Relaxed structures from a DFT study of interstitial H in amorphous In-Ga oxide (In:Ga = 1:1)

They can include metastable forms and reference structures, such as a clean host or a free molecule. Learned potentials proposed many of the starting structures, and made any amorphous part.

A periodic cell (Ga36HIn36O108, charge +1), relaxed in HSE06:
181
Lattice="13.1634 0 0 0 13.1634 0 0 0 13.1634" pbc="T T T"
In 8.831 6.888 0.031
O 7.912 4.997 0.138
O 11.8 10.63 0.284
O 11.764 3.177 0.439
H 8.511 4.28 0.466
In 0.755 10.134 0.464
Ga 8.558 12.182 0.501
Ga 2.092 0.443 0.646
O 2.625 9.201 0.696
O 6.721 12.618 0.788
O 10.366 5.597 0.933
O 10.374 8.204 0.917
O 10.189 0.103 1.062
O 1.47 12.012 1.138
O 3.85 0.751 1.212
O 6.134 2.658 1.239
O 1.112 1.885 1.259
O 9.232 3.015 1.321
Ga 5.311 5.437 1.588
In 2.704 7.363 1.73
Ga 5.941 8.559 1.668
In 4.865 12.024 1.674
Ga 4.416 2.407 1.803
O 3.888 4.223 1.819
O 7.636 7.72 1.792
O 9.179 11.107 1.874
Ga 10.802 3.831 1.992
O 4.77 7.168 2.004
Ga 11.141 6.782 2.193
In 11.314 11.463 2.241
In 9.063 9.214 2.497
O 5.636 10.195 2.486
Ga 9.803 0.948 2.625
O 1.771 5.729 2.637
O 0.245 10.193 2.606
O 6.715 5.186 2.736
In 7.632 3.262 2.771
O 8.052 1.204 2.923
O 11.808 5.106 2.934
O 12.762 12.767 2.898
In 0.108 1.607 3.094
O 11.12 2.237 3.103
O 3.192 11.533 3.107
Ga 1.231 11.834 3.056
Ga 2.637 4.138 3.245
O 12.622 7.475 3.268
Ga 8.074 6.305 3.41
O 9.751 7.362 3.398
O 3.841 2.309 3.542
Ga 0.239 5.693 3.622
O 2.391 8.411 3.567
O 0.959 3.464 3.76
O 9.128 4.733 3.758
O 10.678 10.065 3.841
O 5.51 12.66 3.826
Ga 0.603 8.934 3.92
O 10.282 12.934 4.021
O 7.634 9.495 4.058
Ga 3.201 10.001 4.115
Ga 6.276 10.829 4.197
O 1.707 0.251 4.271
In 3.736 0.354 4.545
O 6.552 2.762 4.565
In 7.176 0.657 4.707
O 3.549 4.594 4.773
O 1.542 10.464 4.919
In 10.972 8.268 5.008
Ga 4.826 3.274 5.084
O 7.503 7.013 5.079
O 4.747 9.952 5.125
In 10.824 1.466 5.234
O 12.818 1.539 5.244
In 9.605 11.373 5.241
O 7.578 11.811 5.195
O 0.766 5.571 5.428
Ga 9.943 4.941 5.462
O 8.91 1.786 5.715
O 12.944 8.603 5.683
Ga 7.975 8.721 5.668
In 0.327 3.471 5.852
O 11.036 6.4 5.928
O 4.416 1.722 6.003
O 11.176 3.596 5.99
Ga 1.057 0.417 6.064
O 4.749 6.933 6.118
O 9.593 9.386 6.23
In 2.986 5.8 6.336
Ga 6.697 5.97 6.392
O 5.689 4.387 6.477
O 8.4 4.927 6.495
Ga 4.956 8.672 6.473
O 13.038 12.323 6.636
In 7.43 3.114 6.734
In 0.423 10.336 6.717
O 6.985 0.947 6.826
O 2.832 12.792 6.844
O 1.496 2.06 6.923
O 6.725 9.101 6.937
O 10.123 12.785 6.915
In 12.896 6.563 7.038
Ga 8.866 0.864 7.517
O 1.763 6.909 7.646
In 3.36 1.568 7.742
O 13.109 4.379 7.835
O 3.203 4.369 7.902
O 4.133 9.269 7.998
O 5.559 11.569 8.033
In 11.195 3.45 8.138
Ga 6.271 0.057 8.242
O 9.251 2.59 8.217
O 6.523 6.418 8.18
O 11.989 10.328 8.242
In 3.369 11.236 8.164
In 11.785 12.559 8.287
O 1.532 10.238 8.445
Ga 6.704 10.191 8.453
O 11.771 1.532 8.72
In 5.101 4.952 8.674
O 6.744 3.392 8.798
O 12.274 7.467 8.804
O 5.05 1.173 8.966
O 9.462 7.842 9.046
O 7.902 0.344 9.078
In 10.181 9.795 9.083
O 8.317 10.632 9.113
In 1.42 3.687 9.166
O 10.409 4.985 9.307
Ga 2.193 6.708 9.411
O 2.59 2.054 9.61
O 4.047 6.75 9.677
Ga 10.818 6.747 9.653
Ga 4.466 8.518 9.68
In 7.637 7.222 9.754
O 6.292 8.914 9.801
In 0.149 9.318 9.772
O 0.208 12.901 9.785
In 8.649 3.722 9.894
O 10.527 11.924 9.95
O 3.298 12.211 10.035
Ga 5.785 2.421 10.109
Ga 12.569 1.325 10.38
O 1.933 5.214 10.44
O 4.834 3.995 10.568
O 7.597 5.371 10.635
O 1.253 7.776 10.588
In 8.502 12.283 10.58
O 0.142 2.915 10.81
Ga 1.611 12.245 10.761
O 11.437 9.482 10.915
O 3.689 9.567 10.879
O 6.334 11.64 10.868
Ga 3.142 1.795 11.317
Ga 4.697 12.305 11.286
O 10.003 3.324 11.444
O 7.039 2.783 11.483
O 0.665 10.831 11.476
O 4.893 1.06 11.579
O 10.792 6.838 11.561
In 11.746 11.651 11.637
O 8.002 7.992 11.72
In 7.016 9.811 11.745
O 11.716 0.589 11.836
In 3.491 5.025 11.885
O 1.989 0.481 11.962
Ga 6.647 4.564 11.978
In 11.189 4.836 12.214
Ga 0.912 6.829 12.173
O 8.705 10.961 12.232
O 8.528 0.518 12.261
O 2.729 3.158 12.467
O 0.018 5.258 12.53
Ga 11.402 8.574 12.549
Ga 3.882 9.692 12.649
In 10.243 1.752 12.81
In 0.629 3.253 12.871
O 5.307 5.382 12.897
O 4.122 11.538 12.873
In 6.665 1.276 12.958
O 2.536 6.509 12.97
O 13.125 8.163 13.075
O 5.601 9.084 13.089

A periodic cell (Ga36HIn36O108, charge -1), relaxed in r2SCAN:
181
Lattice="13.1634 0 0 0 13.1634 0 0 0 13.1634" pbc="T T T"
In 0.691 3.36 0.103
In 8.647 6.783 0.114
O 11.795 10.703 0.405
In 0.699 10.094 0.484
Ga 8.588 12.197 0.536
Ga 2.127 0.368 0.614
O 11.763 3.193 0.577
O 7.439 5.139 0.66
O 2.604 9.151 0.663
O 6.745 12.592 0.747
O 10.232 5.545 0.922
O 10.368 8.15 0.911
O 10.169 0.1 1.145
O 3.874 0.715 1.146
O 6.017 2.705 1.09
O 1.417 11.986 1.112
Ga 4.17 2.619 1.34
O 1.17 1.8 1.355
O 9.254 2.796 1.443
Ga 5.592 5.534 1.458
Ga 5.964 8.646 1.602
O 4.029 4.503 1.723
In 2.801 7.274 1.668
O 7.624 7.836 1.743
In 4.88 12.026 1.658
O 4.868 7.22 1.898
O 9.107 11.126 1.957
Ga 10.686 3.83 2.112
Ga 11.124 6.779 2.129
In 11.262 11.536 2.3
O 1.725 5.65 2.447
In 9.056 9.196 2.49
O 5.724 10.24 2.492
In 7.474 3.278 2.619
Ga 9.747 1.065 2.67
O 0.315 10.145 2.67
O 11.815 5.136 2.844
O 7.977 1.192 2.97
O 3.18 11.378 2.991
Ga 1.265 11.795 3.03
O 12.785 12.733 2.97
In 0.123 1.585 3.148
O 3.544 2.452 3.101
O 6.629 5.246 3.059
O 11.138 2.25 3.227
Ga 2.744 4.184 3.169
O 12.608 7.466 3.278
O 9.714 7.302 3.378
Ga 8.128 6.186 3.546
O 2.462 8.283 3.549
Ga 0.269 5.627 3.557
O 0.93 3.564 3.737
O 9.233 4.621 3.734
O 5.443 12.694 3.766
Ga 0.683 8.85 3.939
O 10.646 10.034 3.861
Ga 3.258 9.915 4.08
O 10.261 12.961 4.077
In 3.75 0.662 4.205
O 7.697 9.482 4.163
Ga 6.28 10.804 4.223
O 1.774 0.161 4.276
O 6.409 2.742 4.388
In 7.097 0.676 4.739
O 3.659 4.745 4.67
In 11.011 8.207 4.933
O 1.674 10.29 5.009
Ga 4.92 3.47 5.143
O 4.8 9.863 5.115
O 12.949 1.513 5.232
O 7.626 6.926 5.239
In 9.52 11.336 5.215
O 7.477 11.817 5.245
O 0.858 5.667 5.347
In 10.902 1.429 5.361
Ga 9.996 4.859 5.466
O 12.956 8.547 5.7
O 3.955 2.029 5.761
In 0.354 3.487 5.809
Ga 7.986 8.659 5.758
O 11.028 6.354 5.886
O 8.879 1.398 6.007
O 11.173 3.518 5.974
Ga 1.154 0.394 6.113
In 2.946 5.847 6.271
O 4.794 6.875 6.281
O 9.639 9.262 6.306
O 8.46 4.731 6.504
Ga 6.87 5.846 6.544
Ga 4.986 8.634 6.52
O 6.377 1.165 6.641
O 5.79 4.317 6.59
O 13.134 12.24 6.591
In 0.506 10.247 6.751
In 7.545 2.914 6.997
In 12.904 6.581 6.982
O 6.75 9.073 7.034
O 2.824 12.873 6.979
O 1.41 2.096 7.09
O 9.93 11.976 7.191
O 11.216 1.131 7.571
O 13.075 4.509 7.644
Ga 9.368 0.65 7.707
In 3.419 1.651 7.73
O 1.772 6.943 7.653
O 3.172 4.32 7.781
O 4.15 9.256 8.035
O 5.56 11.566 8.023
Ga 6.276 0.081 8.072
In 11.244 3.346 8.189
In 3.375 11.242 8.172
O 6.626 6.301 8.329
O 12.034 10.263 8.258
In 11.937 12.449 8.299
O 9.267 2.553 8.427
In 10.009 9.88 8.438
Ga 6.627 10.174 8.563
O 1.527 10.275 8.55
In 5.024 4.924 8.661
O 12.28 7.484 8.754
O 7.94 0.246 8.857
O 6.783 3.466 8.943
In 1.33 3.567 8.932
O 5.083 1.164 8.973
O 9.454 7.87 8.971
O 10.381 5.015 9.248
O 8.249 10.499 9.31
Ga 2.091 6.587 9.415
Ga 10.815 6.772 9.582
O 2.507 2.005 9.668
O 12.613 2.783 9.659
O 3.969 6.654 9.702
Ga 4.398 8.437 9.713
In 0.067 9.277 9.822
O 0.273 13.058 9.754
In 7.703 7.23 9.869
O 6.223 8.846 9.881
O 10.555 12.089 9.932
In 8.7 3.804 9.994
O 3.327 12.173 10.051
Ga 5.788 2.415 10.152
O 4.578 3.795 10.429
O 1.835 5.025 10.365
In 8.525 12.318 10.537
O 1.182 7.683 10.591
Ga 12.869 1.366 10.749
Ga 1.613 12.197 10.723
O 3.56 9.487 10.871
O 6.364 11.664 10.859
O 7.879 5.459 11.012
O 11.411 9.487 10.986
Ga 3.18 1.824 11.335
Ga 4.716 12.317 11.286
O 7.033 2.854 11.534
O 10.041 3.304 11.521
O 10.9 6.789 11.494
O 0.609 10.842 11.459
O 4.938 1.055 11.574
H 0.614 2.398 11.7
In 7.124 9.857 11.731
In 11.585 11.563 11.689
In 3.471 4.995 11.792
O 8.157 8.074 11.773
O 2.051 0.432 11.937
O 11.775 0.548 11.955
O 8.558 0.553 12.225
Ga 6.752 4.574 12.205
Ga 0.872 6.827 12.211
O 8.826 11.033 12.242
In 11.174 4.829 12.276
Ga 11.327 8.427 12.48
O 0.035 5.208 12.569
Ga 3.859 9.687 12.621
O 5.256 5.504 12.66
O 2.992 3.056 12.757
O 4.107 11.529 12.85
In 10.281 1.738 12.879
O 2.518 6.468 12.898
In 6.689 1.265 12.952
O 5.622 9.168 13.027
O 13.063 8.117 13.12

A periodic cell (Ga36HIn36O108, charge -1), relaxed in HSE06:
181
Lattice="13.1634 0 0 0 13.1634 0 0 0 13.1634" pbc="T T T"
In 0.636 3.336 0.079
In 8.635 6.828 0.126
O 11.817 10.751 0.419
In 0.688 10.086 0.503
Ga 8.568 12.209 0.543
Ga 2.103 0.379 0.616
O 11.729 3.199 0.585
O 7.411 5.196 0.594
O 2.582 9.131 0.632
O 6.736 12.632 0.758
O 10.198 5.57 0.933
O 10.385 8.16 0.914
O 10.142 0.128 1.15
O 3.851 0.718 1.133
O 6.013 2.669 1.09
O 1.422 11.981 1.1
O 1.127 1.803 1.34
Ga 4.165 2.624 1.332
Ga 5.619 5.548 1.439
O 9.24 2.815 1.478
O 7.628 7.954 1.64
Ga 5.949 8.678 1.573
In 2.818 7.27 1.661
In 4.867 12.055 1.656
O 4.083 4.498 1.76
O 4.886 7.228 1.885
O 9.13 11.137 1.948
Ga 10.679 3.832 2.145
Ga 11.122 6.792 2.125
In 11.263 11.556 2.301
O 1.759 5.659 2.486
In 9.043 9.215 2.494
O 5.71 10.27 2.464
In 7.436 3.231 2.609
Ga 9.758 1.073 2.69
O 0.316 10.159 2.69
O 11.84 5.15 2.797
O 12.796 12.752 2.946
O 8.001 1.198 3.02
O 6.722 5.239 3.018
O 3.166 11.37 2.981
Ga 1.269 11.808 3.009
O 3.466 2.438 3.063
In 0.123 1.597 3.158
O 11.148 2.252 3.243
Ga 2.763 4.192 3.185
O 12.597 7.471 3.29
O 9.696 7.304 3.366
O 2.451 8.299 3.512
Ga 0.278 5.624 3.559
Ga 8.2 6.117 3.615
O 0.918 3.572 3.757
O 9.31 4.598 3.794
O 5.413 12.717 3.769
Ga 0.682 8.854 3.948
O 10.623 10.034 3.861
O 7.641 9.427 4.138
Ga 3.244 9.916 4.073
O 10.291 12.962 4.085
In 3.743 0.701 4.202
Ga 6.265 10.787 4.198
O 1.789 0.14 4.295
O 6.351 2.718 4.35
In 7.073 0.667 4.741
O 3.65 4.71 4.709
In 11.006 8.204 4.923
O 1.687 10.237 5.048
O 4.792 9.868 5.091
O 12.963 1.498 5.235
Ga 4.934 3.479 5.198
In 9.528 11.346 5.205
O 7.493 11.803 5.168
O 7.674 6.879 5.284
In 10.924 1.408 5.383
O 0.845 5.671 5.353
Ga 10.067 4.83 5.504
Ga 7.954 8.648 5.741
O 12.928 8.559 5.701
O 3.987 2.013 5.787
In 0.372 3.473 5.82
O 11.045 6.356 5.888
O 8.909 1.379 6.026
O 11.22 3.486 6.009
Ga 1.155 0.374 6.122
In 2.902 5.868 6.264
O 4.679 6.917 6.281
O 9.612 9.242 6.277
Ga 4.952 8.649 6.509
O 6.422 1.152 6.65
O 5.855 4.326 6.594
O 8.544 4.665 6.552
Ga 7.019 5.779 6.606
O 13.144 12.22 6.618
In 0.5 10.229 6.762
In 7.594 2.868 7.043
In 12.896 6.57 6.996
O 6.724 9.082 7.011
O 2.811 12.865 7.015
O 1.427 2.088 7.085
O 9.933 11.946 7.18
O 11.229 1.089 7.582
O 13.094 4.495 7.646
Ga 9.388 0.616 7.716
In 3.412 1.626 7.74
O 1.733 6.943 7.666
O 3.176 4.35 7.764
O 4.151 9.297 8.033
O 5.56 11.582 8.034
Ga 6.286 0.085 8.092
In 11.266 3.32 8.21
In 3.358 11.244 8.192
O 6.633 6.322 8.315
O 12.011 10.246 8.27
In 11.94 12.417 8.316
In 9.992 9.846 8.382
O 9.305 2.519 8.466
Ga 6.625 10.181 8.546
In 5.011 4.978 8.622
O 1.506 10.263 8.559
O 12.267 7.474 8.758
O 7.957 0.222 8.86
O 6.825 3.474 8.932
In 1.353 3.578 8.93
O 5.1 1.199 8.957
O 9.455 7.854 8.964
O 10.394 4.997 9.236
O 8.261 10.497 9.271
Ga 2.085 6.604 9.419
O 12.646 2.765 9.65
Ga 10.812 6.753 9.582
O 2.543 2.04 9.674
O 3.958 6.693 9.663
Ga 4.395 8.464 9.7
In 0.052 9.265 9.829
O 0.267 13.043 9.768
In 7.702 7.248 9.86
O 6.224 8.855 9.863
In 8.721 3.804 9.994
O 10.569 12.112 9.966
Ga 5.784 2.466 10.125
O 3.319 12.18 10.06
O 4.619 3.874 10.39
O 1.847 5.033 10.357
In 8.536 12.294 10.54
O 1.158 7.672 10.604
Ga 12.861 1.354 10.745
Ga 1.609 12.187 10.735
O 7.858 5.461 10.948
O 3.553 9.5 10.859
O 6.363 11.653 10.852
O 11.431 9.494 11.018
Ga 3.175 1.798 11.349
Ga 4.721 12.311 11.283
O 7.001 2.875 11.529
O 10.029 3.323 11.543
O 10.892 6.779 11.491
O 0.608 10.84 11.468
O 4.931 1.049 11.557
H 0.642 2.412 11.676
In 7.102 9.849 11.733
In 11.618 11.572 11.696
In 3.453 4.977 11.787
O 8.138 8.073 11.753
O 2.026 0.434 11.938
O 11.773 0.568 11.967
Ga 6.725 4.62 12.147
O 8.55 0.558 12.215
Ga 0.862 6.813 12.224
In 11.143 4.842 12.32
O 8.772 11.036 12.253
Ga 11.332 8.402 12.476
O 0.013 5.19 12.557
O 5.219 5.5 12.646
Ga 3.833 9.703 12.608
O 3.007 3.049 12.751
O 4.112 11.536 12.848
In 6.679 1.272 12.913
In 10.262 1.745 12.882
O 2.494 6.427 12.919
O 5.588 9.177 13
O 13.057 8.105 13.132

A periodic cell (Ga36In36O108), relaxed in r2SCAN:
180
Lattice="13.1634 0 0 0 13.1634 0 0 0 13.1634" pbc="T T T"
In 8.655 6.763 0.088
O 11.772 10.721 0.413
Ga 1.994 0.542 0.544
O 11.889 3.256 0.512
In 0.855 3.851 0.467
In 0.682 10.147 0.463
Ga 8.532 12.216 0.535
O 7.418 5.148 0.611
O 2.571 9.174 0.628
O 6.681 12.633 0.761
O 10.266 5.532 0.878
O 10.325 8.153 0.887
O 1.463 12.075 1.033
O 10.168 0.092 1.116
O 3.788 0.788 1.072
O 6.139 2.648 1.206
O 1.222 2 1.392
O 9.314 2.781 1.415
Ga 5.52 5.429 1.43
In 2.723 7.253 1.589
Ga 5.909 8.578 1.594
Ga 4.389 2.435 1.679
O 3.958 4.271 1.713
In 4.792 12.046 1.659
O 4.794 7.133 1.829
O 7.582 7.752 1.803
Ga 10.761 3.823 1.993
O 9.055 11.141 1.952
Ga 11.096 6.768 2.111
O 1.592 5.428 2.197
In 11.227 11.557 2.297
O 5.66 10.207 2.444
In 9.023 9.201 2.457
Ga 9.778 1.084 2.632
In 7.58 3.305 2.713
O 0.342 10.187 2.66
O 11.783 5.115 2.869
Ga 1.286 11.847 2.944
O 12.797 12.763 2.855
O 8.021 1.217 2.998
O 6.558 5.206 3.019
O 3.148 11.326 2.971
In 0.095 1.59 3.116
O 11.16 2.274 3.19
Ga 2.725 4.037 3.188
O 12.645 7.444 3.181
O 3.786 2.352 3.413
O 9.71 7.32 3.353
Ga 0.256 5.635 3.501
Ga 8.032 6.255 3.466
O 2.412 8.197 3.467
O 9.139 4.68 3.731
O 0.98 3.492 3.767
O 10.62 10.048 3.839
O 5.41 12.662 3.787
Ga 0.654 8.849 3.908
Ga 3.247 9.834 4.023
O 7.632 9.424 4.102
O 10.29 12.974 4.053
Ga 6.259 10.774 4.166
O 1.766 0.137 4.262
O 6.535 2.775 4.54
In 3.759 0.494 4.591
O 3.633 4.76 4.607
In 7.121 0.628 4.725
In 10.941 8.219 4.92
O 1.722 10.127 5.047
Ga 4.896 3.45 5.08
O 4.782 9.842 5.068
O 12.903 1.491 5.195
O 7.6 6.923 5.212
In 9.543 11.363 5.214
O 7.494 11.767 5.182
O 0.804 5.646 5.29
In 10.866 1.47 5.351
Ga 9.967 4.856 5.44
O 12.882 8.545 5.648
Ga 7.926 8.67 5.722
In 0.317 3.459 5.811
O 4.003 2.074 5.92
O 10.982 6.364 5.87
O 8.876 1.384 6.018
O 11.164 3.531 5.967
Ga 1.07 0.38 6.071
In 2.876 5.902 6.174
O 4.689 6.91 6.264
O 9.579 9.28 6.283
O 5.748 4.374 6.541
O 8.474 4.707 6.54
Ga 6.933 5.82 6.536
Ga 4.929 8.65 6.506
O 13.119 12.181 6.55
O 6.372 1.065 6.621
In 0.514 10.191 6.741
O 2.892 12.84 6.834
In 7.465 2.893 6.889
In 12.836 6.573 6.952
O 6.704 9.08 7.01
O 1.368 2.036 7.062
O 9.931 12.012 7.191
O 1.69 7.057 7.535
O 11.259 1.157 7.596
Ga 9.376 0.698 7.738
O 3.065 4.453 7.735
O 13.037 4.476 7.653
In 3.36 1.584 7.781
O 4.097 9.274 8.025
O 5.539 11.561 8.049
Ga 6.281 0.066 8.102
O 11.988 10.231 8.221
In 3.364 11.256 8.174
In 11.895 12.41 8.25
In 11.298 3.295 8.283
O 6.6 6.335 8.286
O 9.301 2.554 8.426
In 9.97 9.827 8.414
In 4.97 4.982 8.54
Ga 6.622 10.169 8.537
O 1.486 10.361 8.568
O 12.261 7.46 8.761
O 7.942 0.263 8.871
O 6.771 3.444 8.865
In 1.352 3.659 8.933
O 9.417 7.829 8.94
O 5.066 1.126 8.997
O 10.442 4.967 9.34
Ga 2.053 6.715 9.285
O 8.24 10.508 9.293
O 2.449 2.03 9.611
Ga 10.788 6.76 9.583
O 0.275 13.009 9.624
O 3.928 6.711 9.677
Ga 4.372 8.489 9.712
In 13.161 9.324 9.809
O 12.739 2.829 9.921
In 7.657 7.238 9.858
O 6.204 8.87 9.869
In 8.663 3.786 9.953
O 10.555 12.168 9.962
O 3.277 12.274 10.042
Ga 5.732 2.463 10.087
O 4.517 3.845 10.291
O 1.738 5.202 10.266
O 1.238 7.832 10.522
In 8.512 12.324 10.54
Ga 12.991 1.247 10.732
Ga 1.568 12.174 10.666
O 3.597 9.613 10.844
O 7.824 5.443 10.947
O 6.34 11.727 10.883
O 11.346 9.519 10.966
Ga 3.065 1.928 11.306
Ga 4.685 12.386 11.274
O 6.948 2.851 11.497
O 9.967 3.298 11.536
O 10.82 6.811 11.489
O 0.56 10.877 11.458
O 4.786 1.134 11.6
In 3.415 5.086 11.619
In 7.073 9.873 11.73
In 11.538 11.582 11.71
O 1.684 0.653 11.827
O 8.077 8.063 11.778
O 11.883 0.571 11.994
Ga 0.857 6.927 12.093
O 8.547 0.56 12.234
Ga 6.729 4.583 12.169
In 11.194 4.807 12.164
O 8.776 11.037 12.248
O 2.555 3.292 12.427
O 13.159 5.341 12.482
Ga 11.287 8.439 12.457
Ga 3.838 9.739 12.614
O 5.164 5.356 12.673
In 10.32 1.73 12.844
O 2.473 6.496 12.833
O 4.062 11.587 12.832
In 6.665 1.283 12.913
O 13.048 8.193 13.037
O 5.58 9.156 13.025

A periodic cell (Ga36HIn36O108, charge +1), relaxed in r2SCAN:
181
Lattice="13.1634 0 0 0 13.1634 0 0 0 13.1634" pbc="T T T"
In 8.818 6.921 0.073
O 11.78 10.623 0.286
O 11.77 3.172 0.445
In 0.748 10.162 0.455
Ga 8.592 12.143 0.486
Ga 2.127 0.472 0.615
O 2.628 9.23 0.719
O 6.727 12.512 0.79
O 10.376 8.201 0.937
O 6.173 2.754 0.973
O 10.385 5.57 1.019
O 10.204 0.069 1.062
O 3.932 0.772 1.124
O 1.482 12.053 1.136
O 1.173 1.92 1.273
O 9.315 2.824 1.426
Ga 5.231 5.518 1.632
Ga 4.422 2.446 1.704
In 2.644 7.383 1.721
Ga 5.936 8.578 1.688
In 4.845 11.997 1.683
O 3.879 4.239 1.797
O 7.624 7.721 1.825
O 9.148 11.097 1.892
Ga 10.831 3.833 2.008
O 4.729 7.22 2.052
Ga 11.163 6.767 2.231
In 11.277 11.519 2.243
In 9.092 9.205 2.51
O 5.613 10.181 2.531
Ga 9.744 1.056 2.55
O 6.769 5.183 2.58
O 1.757 5.71 2.602
O 0.261 10.196 2.594
In 7.695 3.275 2.772
O 7.945 1.169 2.854
O 12.755 12.765 2.931
O 11.799 5.088 3.04
In 0.117 1.61 3.085
O 11.158 2.239 3.132
O 3.194 11.536 3.103
Ga 1.23 11.846 3.052
Ga 2.627 4.112 3.218
O 12.643 7.476 3.268
Ga 8.077 6.314 3.39
O 9.759 7.358 3.429
O 3.909 2.296 3.467
Ga 0.256 5.688 3.636
O 2.393 8.396 3.59
O 0.965 3.468 3.77
O 9.108 4.732 3.761
O 5.519 12.651 3.814
Ga 0.604 8.944 3.918
O 10.697 10.073 3.86
O 10.198 12.953 3.951
O 7.672 9.541 4.079
Ga 3.209 9.997 4.111
O 1.712 0.286 4.232
Ga 6.277 10.842 4.23
O 6.574 2.815 4.529
In 3.743 0.34 4.553
In 7.173 0.67 4.697
O 3.579 4.615 4.708
O 1.547 10.484 4.906
Ga 4.844 3.292 5.033
O 7.452 7.027 5.036
In 10.978 8.278 5.04
In 10.816 1.427 5.213
O 12.813 1.532 5.243
O 4.738 9.972 5.154
In 9.577 11.38 5.215
O 7.544 11.824 5.278
O 0.801 5.585 5.439
Ga 9.945 4.946 5.466
O 8.892 1.813 5.668
O 12.967 8.586 5.693
Ga 7.98 8.712 5.673
In 0.281 3.479 5.854
O 11.041 6.4 5.948
Ga 1.064 0.432 6.039
O 4.438 1.753 5.964
O 11.159 3.593 5.997
O 4.732 6.922 6.071
In 2.963 5.777 6.307
O 9.589 9.39 6.273
Ga 6.653 5.988 6.369
O 5.672 4.388 6.47
O 8.391 4.977 6.494
Ga 4.939 8.654 6.47
O 13.043 12.334 6.606
In 7.437 3.146 6.732
In 0.429 10.343 6.707
O 6.971 0.982 6.814
O 2.855 12.821 6.768
O 1.484 2.08 6.897
O 6.715 9.075 6.934
O 10.127 12.819 6.875
In 12.907 6.575 7.058
Ga 8.852 0.877 7.494
In 3.362 1.665 7.707
O 1.788 6.919 7.66
O 13.09 4.412 7.838
O 3.178 4.309 7.86
O 4.121 9.248 7.998
O 5.546 11.577 8.006
In 3.365 11.25 8.106
Ga 6.254 0.071 8.218
O 9.222 2.605 8.19
In 11.173 3.476 8.162
O 6.462 6.442 8.157
O 12.004 10.336 8.216
In 11.792 12.581 8.262
O 1.542 10.25 8.439
Ga 6.686 10.198 8.424
O 11.766 1.551 8.716
In 5.078 4.927 8.681
O 6.722 3.397 8.81
O 12.29 7.476 8.838
O 5.02 1.175 8.933
O 9.486 7.84 8.994
In 10.182 9.798 9.02
O 7.886 0.359 9.065
O 8.303 10.632 9.078
In 1.396 3.682 9.167
O 10.391 4.994 9.356
Ga 2.182 6.709 9.428
O 2.464 1.958 9.57
O 4.049 6.715 9.742
Ga 10.82 6.754 9.681
In 7.637 7.274 9.681
Ga 4.455 8.501 9.681
O 6.274 8.938 9.787
In 0.157 9.33 9.776
O 0.189 12.901 9.771
In 8.609 3.658 9.934
O 10.523 11.926 9.905
O 3.277 12.199 9.991
Ga 5.75 2.417 10.1
Ga 12.567 1.337 10.381
O 4.568 3.805 10.445
O 1.896 5.219 10.456
O 7.563 5.386 10.503
In 8.51 12.265 10.547
O 1.29 7.807 10.611
Ga 1.602 12.272 10.742
O 0.125 2.935 10.821
O 11.431 9.483 10.906
O 3.711 9.586 10.876
O 6.335 11.667 10.891
Ga 4.648 12.263 11.243
Ga 3.135 1.857 11.257
O 10.07 3.216 11.362
O 4.864 1.024 11.527
O 7.016 2.724 11.483
H 7.867 5.436 11.461
O 0.676 10.84 11.472
O 10.772 6.851 11.589
In 11.73 11.634 11.617
O 8.012 7.997 11.683
In 7.018 9.809 11.74
O 11.741 0.57 11.842
In 3.552 5.044 11.841
O 2.002 0.508 11.937
O 8.536 0.473 12.25
In 11.098 4.82 12.239
Ga 0.908 6.813 12.167
O 8.749 10.931 12.208
O 2.753 3.173 12.486
O 13.128 5.283 12.552
Ga 11.405 8.58 12.558
Ga 6.693 4.071 12.736
Ga 3.878 9.683 12.652
In 6.596 1.067 12.85
In 10.259 1.722 12.806
In 0.64 3.295 12.875
O 8.201 5.013 12.882
O 5.359 5.304 12.943
O 4.1 11.535 12.865
O 2.562 6.509 12.952
O 13.139 8.168 13.079
O 5.6 9.075 13.102
